Relaxed surfaces of Zr3TiN4 (Cmmm)

Miller indices refer to the conventional cell with roughly a = 6.4 Å, b = 9.0 Å, c = 3.2 Å. A slab's termination, or an adsorbate's site, needn't be the most stable one. Unless it was free, the lattice is the bulk crystal's, which may come from another functional.

A (010) slab (12 N, 3 Ti and 9 Zr atoms), relaxed in r2SCAN with the first 8 atoms held:
24
Lattice="3.1939 0 0 0 6.3719 0 0 0 26.3127" pbc="T T F"
Ti 0 0 12.006
N 1.597 1.527 12.006
Zr 0 3.186 12.006
N 1.597 4.845 12.006
N 0 0 14.211
Zr 1.597 1.593 14.259
N 0 3.186 14.307
Zr 1.597 4.779 14.259
N 1.597 1.645 7.469
N 1.597 4.727 7.469
Zr 0 0 7.572
Ti 0 3.186 7.696
N 0 0 9.747
N 0 3.186 9.718
Zr 1.597 1.594 9.777
Zr 1.597 4.778 9.777
Zr 0 0 16.48
N 1.597 1.664 16.53
Ti 0 3.186 16.477
N 1.597 4.708 16.53
Zr 1.597 1.606 18.648
Zr 1.597 4.766 18.648
N 0 0 18.834
N 0 3.186 18.79

A (201) slab (20 N, 5 Ti and 15 Zr atoms), relaxed in r2SCAN:
40
Lattice="6.376 0 0 0.0077 6.376 0 0 0 24.1161" pbc="T T F"
N 6.35 3.218 7.488
N 3.226 6.346 7.488
N 6.357 6.349 7.49
Zr 4.782 1.6 7.631
N 3.222 3.219 7.553
Zr 1.606 4.78 7.631
Zr 1.601 1.599 7.659
Ti 4.779 4.773 7.761
Zr 3.187 0 9.807
N 1.629 1.628 9.844
N 4.746 1.631 9.786
Zr 0.004 3.187 9.807
Ti 3.192 3.188 9.806
N 1.636 4.744 9.786
N 4.749 4.743 9.793
Zr 6.38 6.372 9.812
N 3.15 3.146 12.006
N 0.034 0.034 12.11
N 3.145 0.035 12.058
Ti 1.592 1.59 12.058
Zr 4.78 1.59 12.058
N 0.038 3.145 12.058
Zr 1.596 4.778 12.058
Zr 4.784 4.778 12.058
N 4.814 1.549 14.331
N 1.554 1.553 14.272
Zr 3.188 3.184 14.304
Zr 6.373 3.18 14.309
N 1.555 4.812 14.331
N 4.819 4.813 14.323
Zr 3.188 6.369 14.309
Ti 6.375 6.368 14.31
Ti 4.789 4.783 16.355
Zr 1.583 1.581 16.457
Zr 4.778 1.58 16.485
Zr 1.586 4.776 16.485
N 3.211 3.207 16.626
N 6.342 3.21 16.628
N 3.218 6.338 16.628
N 6.345 6.337 16.563

A (201) slab with O added as an adsorbate (16 N, 1 O, 4 Ti and 12 Zr atoms), relaxed in RPBE with the first 16 atoms held:
33
Lattice="6.4256 0 0 0.0085 6.4256 0 0 0 21.9066" pbc="T T F"
N 6.405 3.242 6.238
N 3.251 6.401 6.238
N 3.246 3.242 6.299
N 6.414 6.405 6.264
Zr 1.619 1.617 6.416
Zr 4.82 1.616 6.382
Zr 1.623 4.818 6.382
Ti 4.812 4.806 6.506
N 4.786 1.642 8.516
N 1.648 4.784 8.516
N 4.79 4.784 8.511
Zr 0.002 0.002 8.617
Zr 3.212 0.001 8.594
N 1.644 1.642 8.581
Zr 0.005 3.212 8.594
Ti 3.214 3.21 8.624
Zr 4.786 1.634 10.804
Ti 1.674 1.672 10.761
N 3.183 3.179 10.805
Zr 1.641 4.783 10.804
Zr 4.783 4.777 10.788
N 0.025 0.025 10.948
N 3.179 0.032 10.92
N 0.036 3.179 10.92
Ti 0.012 0.012 12.885
Zr 3.196 0.027 13.046
N 1.573 1.571 13.033
Zr 0.031 3.196 13.046
N 4.887 1.561 13.103
N 1.568 4.885 13.103
N 4.884 4.877 13.072
Zr 3.233 3.229 13.608
O 3.195 3.191 15.39

A (201) slab with O added as an adsorbate (16 N, 1 O, 4 Ti and 12 Zr atoms), relaxed in RPBE with the first 16 atoms held:
33
Lattice="6.4256 0 0 0.0085 6.4256 0 0 0 21.9066" pbc="T T F"
N 6.405 3.242 6.238
N 3.251 6.401 6.238
N 3.246 3.242 6.299
N 6.414 6.405 6.264
Zr 1.619 1.617 6.416
Zr 4.82 1.616 6.382
Zr 1.623 4.818 6.382
Ti 4.812 4.806 6.506
N 4.786 1.642 8.516
N 1.648 4.784 8.516
N 4.79 4.784 8.511
Zr 0.002 0.002 8.617
Zr 3.212 0.001 8.594
N 1.644 1.642 8.581
Zr 0.005 3.212 8.594
Ti 3.214 3.21 8.624
Ti 1.549 1.547 10.761
Zr 4.843 1.575 10.798
Zr 1.582 4.841 10.798
Zr 4.853 4.847 10.782
N 0.028 0.028 10.906
N 3.174 0.027 10.918
N 0.031 3.174 10.918
N 3.186 3.182 10.895
Zr 3.173 0.002 13.046
Zr 0.006 3.173 13.046
Zr 3.197 3.192 13.001
N 1.592 1.59 13.068
N 4.791 1.594 13.125
N 1.601 4.789 13.125
N 4.801 4.794 13.095
Ti 6.41 6.401 13.498
O 0.008 6.425 15.151

A (201) slab (16 N, 4 Ti and 12 Zr atoms), relaxed in RPBE with the first 16 atoms held:
32
Lattice="6.4256 0 0 0.0085 6.4256 0 0 0 21.9066" pbc="T T F"
N 6.405 3.242 6.238
N 3.251 6.401 6.238
N 3.246 3.242 6.299
N 6.414 6.405 6.264
Zr 1.619 1.617 6.416
Zr 4.82 1.616 6.382
Zr 1.623 4.818 6.382
Ti 4.812 4.806 6.506
N 4.786 1.642 8.516
N 1.648 4.784 8.516
N 4.79 4.784 8.511
Zr 0.002 0.002 8.617
Zr 3.212 0.001 8.594
N 1.644 1.642 8.581
Zr 0.005 3.212 8.594
Ti 3.214 3.21 8.624
Ti 1.6 1.598 10.76
Zr 4.818 1.599 10.806
N 3.177 3.173 10.829
Zr 1.605 4.816 10.806
Zr 4.823 4.817 10.774
N 0.032 0.031 10.894
N 3.172 0.031 10.892
N 0.036 3.172 10.892
Ti 0.009 0.009 12.892
Zr 3.203 3.198 12.98
Zr 6.427 3.197 13.017
Zr 3.206 6.422 13.017
N 1.575 1.573 13.098
N 4.838 4.831 13.13
N 4.839 1.575 13.162
N 1.581 4.837 13.162
